Relaxed structures from a DFT study of these cases:
- MoF6 adsorbed on bare amorphous Al2O3
- the reaction MoF6 → MoF5* + F* on bare amorphous Al2O3

They can include metastable forms and reference structures, such as a clean host or a free molecule. Learned potentials proposed many of the starting structures, and made any amorphous part.

A slab (Al36F6H6MoO57), relaxed in r2SCAN+rVV10 with the first 52 atoms held:
106
Lattice="10.3634 0 0 -0.0736 10.699 0 0 0 27.5" pbc="T T F"
H 0.559 4.656 6
H 9.607 0.713 6.198
H 5.632 10.403 6.731
O 0.467 5.129 6.828
O 9.748 10.666 6.761
H 9.216 6.821 7.071
O 5.081 10.394 7.52
H 5.85 3.325 7.611
H 1.074 0.032 7.696
O 8.667 6.339 7.703
O 9.895 2.857 7.856
O 7.309 9.059 7.923
O 7.394 1.112 8.008
O 5.21 2.731 8.013
O 2.407 3.369 8.13
Al 9.449 4.684 8.081
Al 1.776 5.05 8.104
O 2.843 6.349 8.106
Al 8.641 10.293 8.097
O 1.708 0.529 8.281
Al 1.059 2.227 8.485
Al 5.694 1.061 8.626
O 7.882 4.029 8.639
O 9.609 8.793 8.656
Al 8.473 2.212 8.85
Al 5.698 9.097 8.78
Al 8.071 7.672 8.858
O 3.776 9.044 9.201
Al 3.864 3.176 9.336
O 0.419 4.942 9.326
O 9.387 0.712 9.424
Al 3.141 7.388 9.432
O 4.031 1.361 9.509
O 6.329 7.542 9.528
Al 2.936 10.63 9.5
O 5.972 10.427 9.972
Al 6.879 4.149 10.114
O 0.801 2.328 10.245
O 5.134 4.168 10.174
Al 10.305 8.272 10.16
O 1.593 7.613 10.329
O 9.011 7.104 10.36
O 7.605 2.534 10.503
O 2.728 4.054 10.619
Al 0.226 0.58 10.739
O 4.096 6.629 10.674
Al 0.954 4.024 10.782
O 1.936 10.629 10.955
O 7.274 5.504 11.122
Al 5.875 6.843 11.183
O 9.971 9.604 11.252
Al 4.009 4.947 11.604
Al 5.905 10.105 11.674
Al 8.945 6.051 11.803
Al 8.112 1.824 11.989
O 10.144 4.633 12.017
Al 1.842 7.176 12.044
O 6.308 8.387 12.14
O 9.791 1.375 12.177
O 7.275 0.356 12.469
O 0.117 7.338 12.498
O 4.417 10.541 12.532
O 2.454 5.626 12.624
O 5.201 5.958 12.642
O 4.569 3.464 12.668
Al 2.539 10.367 12.683
O 2.575 8.52 12.898
Al 10.12 9.016 12.936
O 2.351 1.493 13.21
O 7.6 2.795 13.405
Al 0.603 1.38 13.526
O 0.786 10.321 13.537
O 8.527 5.874 13.562
Al 3.506 2.623 13.819
Al 5.925 3.234 13.793
Al 6.93 8.318 13.808
O 8.568 9.031 13.796
Al 9.895 4.671 13.912
Al 7.818 10.611 14.129
O 0.023 2.901 14.185
Al 4.878 0.038 14.309
Al 2.404 5.373 14.385
Al 5.114 6.059 14.358
O 5.018 1.797 14.488
O 6.299 9.843 14.58
Al 2.729 8.384 14.709
O 2.992 3.867 14.848
O 6.049 4.618 14.847
Al 8.757 2.628 14.861
O 0.735 5.574 14.874
O 3.531 6.71 14.892
O 6.465 7.067 14.862
O 3.445 9.932 14.925
O 8.727 0.962 15.143
Al 7.599 5.617 15.183
O 8.715 4.241 15.411
O 1.179 8.208 15.403
Al 0.288 6.904 15.936
O 8.865 6.793 16.15
F 7.047 5.687 17.032
F 0.354 6.611 17.643
F 8.933 8.462 17.942
Mo 8.515 6.664 18.013
F 8.983 4.911 18.223
F 6.967 7.17 18.816
F 9.268 6.785 19.68

A slab (Al36F6H6MoO57), relaxed in r2SCAN+rVV10 with the first 52 atoms held:
106
Lattice="10.3634 0 0 -0.0736 10.699 0 0 0 27.5" pbc="T T F"
H 0.559 4.656 6
H 9.607 0.713 6.198
H 5.632 10.403 6.731
O 0.467 5.129 6.828
O 9.748 10.666 6.761
H 9.216 6.821 7.071
O 5.081 10.394 7.52
H 5.85 3.325 7.611
H 1.074 0.032 7.696
O 8.667 6.339 7.703
O 9.895 2.857 7.856
O 7.309 9.059 7.923
O 7.394 1.112 8.008
O 5.21 2.731 8.013
O 2.407 3.369 8.13
Al 9.449 4.684 8.081
Al 1.776 5.05 8.104
O 2.843 6.349 8.106
Al 8.641 10.293 8.097
O 1.708 0.529 8.281
Al 1.059 2.227 8.485
Al 5.694 1.061 8.626
O 7.882 4.029 8.639
O 9.609 8.793 8.656
Al 8.473 2.212 8.85
Al 5.698 9.097 8.78
Al 8.071 7.672 8.858
O 3.776 9.044 9.201
Al 3.864 3.176 9.336
O 0.419 4.942 9.326
O 9.387 0.712 9.424
Al 3.141 7.388 9.432
O 4.031 1.361 9.509
O 6.329 7.542 9.528
Al 2.936 10.63 9.5
O 5.972 10.427 9.972
Al 6.879 4.149 10.114
O 0.801 2.328 10.245
O 5.134 4.168 10.174
Al 10.305 8.272 10.16
O 1.593 7.613 10.329
O 9.011 7.104 10.36
O 7.605 2.534 10.503
O 2.728 4.054 10.619
Al 0.226 0.58 10.739
O 4.096 6.629 10.674
Al 0.954 4.024 10.782
O 1.936 10.629 10.955
O 7.274 5.504 11.122
Al 5.875 6.843 11.183
O 9.971 9.604 11.252
Al 4.009 4.947 11.604
Al 5.84 10.151 11.68
Al 8.919 6.028 11.786
O 10.141 4.628 11.927
Al 8.101 1.884 12.045
Al 1.845 7.181 12.057
O 6.219 8.42 12.147
O 9.788 1.408 12.164
O 7.261 0.374 12.414
O 0.083 7.295 12.536
O 2.43 5.62 12.636
O 5.206 5.95 12.63
O 4.364 10.576 12.59
O 4.547 3.478 12.746
Al 2.464 10.391 12.706
O 2.56 8.51 12.941
Al 10.077 8.995 12.899
O 2.191 1.486 13.337
O 0.773 10.231 13.526
O 7.574 2.726 13.558
O 8.541 5.582 13.569
Al 0.371 1.279 13.705
Al 10.025 4.589 13.709
O 8.506 8.969 13.706
Al 3.416 2.614 13.847
Al 6.824 8.399 13.819
Al 5.892 3.203 13.943
Al 7.871 10.611 14.015
O 10.231 2.976 14.299
Al 5.091 6.05 14.343
Al 4.842 0.057 14.382
Al 2.385 5.384 14.418
O 4.897 1.803 14.559
O 6.339 9.954 14.593
O 9.191 0.811 14.734
O 0.676 5.551 14.792
O 6.416 7.098 14.818
Al 2.709 8.362 14.762
O 2.92 3.867 14.882
O 6.058 4.676 14.91
O 3.52 6.694 14.9
O 3.497 9.851 15.04
Al 7.637 5.761 15.146
Al 8.728 2.468 15.179
O 1.182 8.12 15.519
Al -0.018 6.967 15.57
O 8.308 4.17 15.966
O 8.76 6.778 16.026
F 7.217 2.051 16.113
F 9.405 2.374 16.916
Mo 7.824 3.502 17.637
F 5.998 3.441 17.704
F 7.393 5.261 18.018
F 7.688 1.984 18.655
F 9.148 3.94 18.815

A slab (Al36F6H6MoO57), relaxed in r2SCAN+rVV10 with the first 52 atoms held:
106
Lattice="10.3634 0 0 -0.0736 10.699 0 0 0 27.5" pbc="T T F"
H 0.559 4.656 6
H 9.607 0.713 6.198
H 5.632 10.403 6.731
O 0.467 5.129 6.828
O 9.748 10.666 6.761
H 9.216 6.821 7.071
O 5.081 10.394 7.52
H 5.85 3.325 7.611
H 1.074 0.032 7.696
O 8.667 6.339 7.703
O 9.895 2.857 7.856
O 7.309 9.059 7.923
O 7.394 1.112 8.008
O 5.21 2.731 8.013
O 2.407 3.369 8.13
Al 9.449 4.684 8.081
Al 1.776 5.05 8.104
O 2.843 6.349 8.106
Al 8.641 10.293 8.097
O 1.708 0.529 8.281
Al 1.059 2.227 8.485
Al 5.694 1.061 8.626
O 7.882 4.029 8.639
O 9.609 8.793 8.656
Al 8.473 2.212 8.85
Al 5.698 9.097 8.78
Al 8.071 7.672 8.858
O 3.776 9.044 9.201
Al 3.864 3.176 9.336
O 0.419 4.942 9.326
O 9.387 0.712 9.424
Al 3.141 7.388 9.432
O 4.031 1.361 9.509
O 6.329 7.542 9.528
Al 2.936 10.63 9.5
O 5.972 10.427 9.972
Al 6.879 4.149 10.114
O 0.801 2.328 10.245
O 5.134 4.168 10.174
Al 10.305 8.272 10.16
O 1.593 7.613 10.329
O 9.011 7.104 10.36
O 7.605 2.534 10.503
O 2.728 4.054 10.619
Al 0.226 0.58 10.739
O 4.096 6.629 10.674
Al 0.954 4.024 10.782
O 1.936 10.629 10.955
O 7.274 5.504 11.122
Al 5.875 6.843 11.183
O 9.971 9.604 11.252
Al 4.009 4.947 11.604
Al 5.845 10.15 11.684
Al 8.923 6.044 11.8
O 10.143 4.645 11.94
Al 8.106 1.859 12.016
Al 1.828 7.177 12.055
O 6.238 8.419 12.142
O 9.788 1.397 12.164
O 7.249 0.377 12.465
O 0.068 7.295 12.505
O 2.443 5.62 12.617
O 5.207 5.958 12.63
O 4.357 10.546 12.585
O 4.533 3.473 12.73
Al 2.449 10.38 12.711
Al 10.068 8.988 12.911
O 2.535 8.498 12.959
O 2.174 1.479 13.325
O 7.573 2.803 13.444
O 0.759 10.228 13.543
O 8.555 5.636 13.63
Al 0.361 1.285 13.712
Al 10.042 4.638 13.729
Al 3.405 2.6 13.821
Al 6.841 8.397 13.807
O 8.514 8.989 13.757
Al 5.879 3.161 13.917
Al 7.859 10.626 14.093
O 10.208 2.996 14.279
Al 5.123 6.047 14.339
Al 4.838 0.037 14.375
Al 2.433 5.366 14.383
O 4.875 1.779 14.518
O 6.325 9.923 14.614
O 9.194 0.867 14.763
O 0.741 5.576 14.772
O 6.472 7.087 14.817
Al 2.713 8.354 14.775
O 2.927 3.845 14.875
O 6.078 4.635 14.851
O 3.55 6.683 14.893
Al 8.587 2.54 15.013
O 3.487 9.851 15.042
Al 7.571 5.685 15.187
O 1.231 8.127 15.615
F 7.194 2.023 15.86
Al 0.283 6.802 15.944
O 8.634 4.152 15.955
O 8.917 6.55 16.216
F 7.002 5.623 17.042
F 0.459 5.913 17.461
Mo 8.869 5.067 17.576
F 10.064 3.778 18.078
F 7.751 4.043 18.595
F 8.77 6.343 18.882

A slab (Al36F6H6MoO57), relaxed in r2SCAN+rVV10 with the first 52 atoms held:
106
Lattice="10.3634 0 0 -0.0736 10.699 0 0 0 27.5" pbc="T T F"
H 0.559 4.656 6
H 9.607 0.713 6.198
H 5.632 10.403 6.731
O 0.467 5.129 6.828
O 9.748 10.666 6.761
H 9.216 6.821 7.071
O 5.081 10.394 7.52
H 5.85 3.325 7.611
H 1.074 0.032 7.696
O 8.667 6.339 7.703
O 9.895 2.857 7.856
O 7.309 9.059 7.923
O 7.394 1.112 8.008
O 5.21 2.731 8.013
O 2.407 3.369 8.13
Al 9.449 4.684 8.081
Al 1.776 5.05 8.104
O 2.843 6.349 8.106
Al 8.641 10.293 8.097
O 1.708 0.529 8.281
Al 1.059 2.227 8.485
Al 5.694 1.061 8.626
O 7.882 4.029 8.639
O 9.609 8.793 8.656
Al 8.473 2.212 8.85
Al 5.698 9.097 8.78
Al 8.071 7.672 8.858
O 3.776 9.044 9.201
Al 3.864 3.176 9.336
O 0.419 4.942 9.326
O 9.387 0.712 9.424
Al 3.141 7.388 9.432
O 4.031 1.361 9.509
O 6.329 7.542 9.528
Al 2.936 10.63 9.5
O 5.972 10.427 9.972
Al 6.879 4.149 10.114
O 0.801 2.328 10.245
O 5.134 4.168 10.174
Al 10.305 8.272 10.16
O 1.593 7.613 10.329
O 9.011 7.104 10.36
O 7.605 2.534 10.503
O 2.728 4.054 10.619
Al 0.226 0.58 10.739
O 4.096 6.629 10.674
Al 0.954 4.024 10.782
O 1.936 10.629 10.955
O 7.274 5.504 11.122
Al 5.875 6.843 11.183
O 9.971 9.604 11.252
Al 4.009 4.947 11.604
Al 5.887 10.114 11.678
Al 8.932 6.037 11.783
Al 8.102 1.842 12.002
O 10.153 4.634 11.996
Al 1.824 7.176 12.061
O 6.293 8.395 12.145
O 9.78 1.36 12.182
O 7.23 0.394 12.482
O 0.099 7.348 12.516
O 4.393 10.521 12.545
O 2.459 5.627 12.618
O 5.212 5.949 12.644
O 4.571 3.472 12.686
Al 2.521 10.341 12.71
Al 10.078 9.03 12.919
O 2.526 8.498 12.976
O 2.34 1.472 13.225
O 7.603 2.819 13.423
Al 0.59 1.367 13.536
O 8.498 5.811 13.499
O 0.759 10.3 13.574
Al 3.498 2.615 13.819
Al 5.925 3.25 13.824
Al 6.915 8.346 13.817
O 8.532 9.091 13.76
Al 9.907 4.671 13.871
Al 7.782 10.653 14.142
O 0.02 2.898 14.175
Al 4.854 0.039 14.323
Al 2.42 5.372 14.382
Al 5.14 6.055 14.362
O 5.01 1.798 14.495
O 6.278 9.857 14.598
O 0.741 5.593 14.818
Al 2.727 8.359 14.803
Al 8.762 2.668 14.884
O 2.973 3.853 14.851
O 6.086 4.632 14.892
O 3.56 6.688 14.895
O 6.478 7.075 14.865
O 3.424 9.929 14.947
O 8.685 1 15.17
Al 7.656 5.673 15.16
O 8.779 4.299 15.407
F 8.935 7.128 15.603
O 1.316 8.093 15.738
Al 0.227 6.841 15.946
F 7.519 5.766 17.061
O 10.126 6.106 17.548
F 8.892 3.872 18.273
Mo 8.786 5.671 18.628
F 8.369 7.44 18.909
F 7.188 5.312 19.497
F 9.751 5.524 20.155

A slab (Al36F6H6MoO57), relaxed in r2SCAN+rVV10 with the first 52 atoms held:
106
Lattice="10.3634 0 0 -0.0736 10.699 0 0 0 27.5" pbc="T T F"
H 0.559 4.656 6
H 9.607 0.713 6.198
H 5.632 10.403 6.731
O 0.467 5.129 6.828
O 9.748 10.666 6.761
H 9.216 6.821 7.071
O 5.081 10.394 7.52
H 5.85 3.325 7.611
H 1.074 0.032 7.696
O 8.667 6.339 7.703
O 9.895 2.857 7.856
O 7.309 9.059 7.923
O 7.394 1.112 8.008
O 5.21 2.731 8.013
O 2.407 3.369 8.13
Al 9.449 4.684 8.081
Al 1.776 5.05 8.104
O 2.843 6.349 8.106
Al 8.641 10.293 8.097
O 1.708 0.529 8.281
Al 1.059 2.227 8.485
Al 5.694 1.061 8.626
O 7.882 4.029 8.639
O 9.609 8.793 8.656
Al 8.473 2.212 8.85
Al 5.698 9.097 8.78
Al 8.071 7.672 8.858
O 3.776 9.044 9.201
Al 3.864 3.176 9.336
O 0.419 4.942 9.326
O 9.387 0.712 9.424
Al 3.141 7.388 9.432
O 4.031 1.361 9.509
O 6.329 7.542 9.528
Al 2.936 10.63 9.5
O 5.972 10.427 9.972
Al 6.879 4.149 10.114
O 0.801 2.328 10.245
O 5.134 4.168 10.174
Al 10.305 8.272 10.16
O 1.593 7.613 10.329
O 9.011 7.104 10.36
O 7.605 2.534 10.503
O 2.728 4.054 10.619
Al 0.226 0.58 10.739
O 4.096 6.629 10.674
Al 0.954 4.024 10.782
O 1.936 10.629 10.955
O 7.274 5.504 11.122
Al 5.875 6.843 11.183
O 9.971 9.604 11.252
Al 4.009 4.947 11.604
Al 5.84 10.151 11.68
Al 8.919 6.028 11.786
O 10.14 4.628 11.927
Al 8.101 1.884 12.045
Al 1.845 7.181 12.057
O 6.219 8.42 12.147
O 9.788 1.408 12.164
O 7.261 0.374 12.413
O 0.083 7.295 12.536
O 2.43 5.62 12.636
O 5.206 5.949 12.63
O 4.364 10.576 12.59
O 4.546 3.477 12.745
Al 2.464 10.391 12.705
O 2.56 8.51 12.942
Al 10.077 8.995 12.899
O 2.191 1.485 13.337
O 0.773 10.231 13.526
O 7.574 2.725 13.558
O 8.541 5.582 13.569
Al 0.371 1.278 13.705
Al 10.024 4.588 13.709
O 8.506 8.969 13.707
Al 3.416 2.613 13.846
Al 6.824 8.399 13.82
Al 5.892 3.204 13.942
Al 7.871 10.612 14.015
O 10.232 2.976 14.299
Al 5.09 6.05 14.343
Al 4.842 0.057 14.382
Al 2.385 5.384 14.418
O 4.897 1.803 14.559
O 6.34 9.954 14.594
O 9.191 0.811 14.736
O 0.675 5.55 14.791
O 6.416 7.098 14.818
Al 2.708 8.362 14.763
O 2.919 3.866 14.881
O 6.055 4.676 14.91
O 3.52 6.694 14.9
O 3.498 9.85 15.043
Al 7.636 5.761 15.147
Al 8.73 2.468 15.181
O 1.182 8.12 15.52
Al -0.018 6.966 15.57
O 8.304 4.167 15.962
O 8.76 6.777 16.027
F 7.216 2.049 16.113
F 9.4 2.378 16.92
Mo 7.807 3.502 17.63
F 5.982 3.425 17.701
F 7.36 5.261 17.991
F 7.684 1.987 18.654
F 9.12 3.958 18.811

A slab (Al36F6H6MoO57), relaxed in r2SCAN+rVV10 with the first 52 atoms held:
106
Lattice="10.3634 0 0 -0.0736 10.699 0 0 0 27.5" pbc="T T F"
H 0.559 4.656 6
H 9.607 0.713 6.198
H 5.632 10.403 6.731
O 0.467 5.129 6.828
O 9.748 10.666 6.761
H 9.216 6.821 7.071
O 5.081 10.394 7.52
H 5.85 3.325 7.611
H 1.074 0.032 7.696
O 8.667 6.339 7.703
O 9.895 2.857 7.856
O 7.309 9.059 7.923
O 7.394 1.112 8.008
O 5.21 2.731 8.013
O 2.407 3.369 8.13
Al 9.449 4.684 8.081
Al 1.776 5.05 8.104
O 2.843 6.349 8.106
Al 8.641 10.293 8.097
O 1.708 0.529 8.281
Al 1.059 2.227 8.485
Al 5.694 1.061 8.626
O 7.882 4.029 8.639
O 9.609 8.793 8.656
Al 8.473 2.212 8.85
Al 5.698 9.097 8.78
Al 8.071 7.672 8.858
O 3.776 9.044 9.201
Al 3.864 3.176 9.336
O 0.419 4.942 9.326
O 9.387 0.712 9.424
Al 3.141 7.388 9.432
O 4.031 1.361 9.509
O 6.329 7.542 9.528
Al 2.936 10.63 9.5
O 5.972 10.427 9.972
Al 6.879 4.149 10.114
O 0.801 2.328 10.245
O 5.134 4.168 10.174
Al 10.305 8.272 10.16
O 1.593 7.613 10.329
O 9.011 7.104 10.36
O 7.605 2.534 10.503
O 2.728 4.054 10.619
Al 0.226 0.58 10.739
O 4.096 6.629 10.674
Al 0.954 4.024 10.782
O 1.936 10.629 10.955
O 7.274 5.504 11.122
Al 5.875 6.843 11.183
O 9.971 9.604 11.252
Al 4.009 4.947 11.604
Al 5.905 10.109 11.67
Al 8.956 6.057 11.804
Al 8.11 1.829 11.992
O 10.153 4.643 12.027
Al 1.826 7.169 12.046
O 6.303 8.388 12.134
O 9.787 1.379 12.179
O 7.262 0.37 12.483
O 0.097 7.334 12.489
O 4.411 10.54 12.509
O 4.563 3.448 12.647
O 2.453 5.624 12.621
O 5.209 5.937 12.634
Al 2.531 10.359 12.701
O 2.54 8.513 12.908
Al 10.107 9.013 12.94
O 2.335 1.493 13.198
O 7.598 2.82 13.403
Al 0.595 1.381 13.529
O 8.537 5.882 13.578
O 0.765 10.319 13.554
Al 3.494 2.616 13.801
Al 5.907 3.209 13.772
Al 6.921 8.328 13.799
O 8.554 9.04 13.798
Al 9.937 4.71 13.937
Al 7.803 10.614 14.149
O 0.027 2.914 14.189
Al 4.869 0.041 14.281
Al 5.092 6.055 14.343
Al 2.412 5.371 14.386
O 5.01 1.791 14.473
O 6.275 9.837 14.57
Al 2.721 8.397 14.721
O 3.01 3.866 14.83
O 6.008 4.588 14.849
O 6.482 7.031 14.805
Al 8.761 2.652 14.853
O 0.753 5.61 14.892
O 3.538 6.721 14.867
O 3.4 9.974 14.86
Al 7.536 5.528 15.071
O 8.696 0.989 15.151
O 8.731 4.269 15.422
O 1.247 8.191 15.537
Al 0.781 6.749 16.277
F 7.409 5.966 16.847
F 7.6 8.683 16.913
O 9.6 7.066 17.159
F 1.743 6.031 17.417
Mo 8.155 7.375 18.101
F 6.387 7.338 18.639
F 8.453 6.034 19.307
F 8.753 8.627 19.26
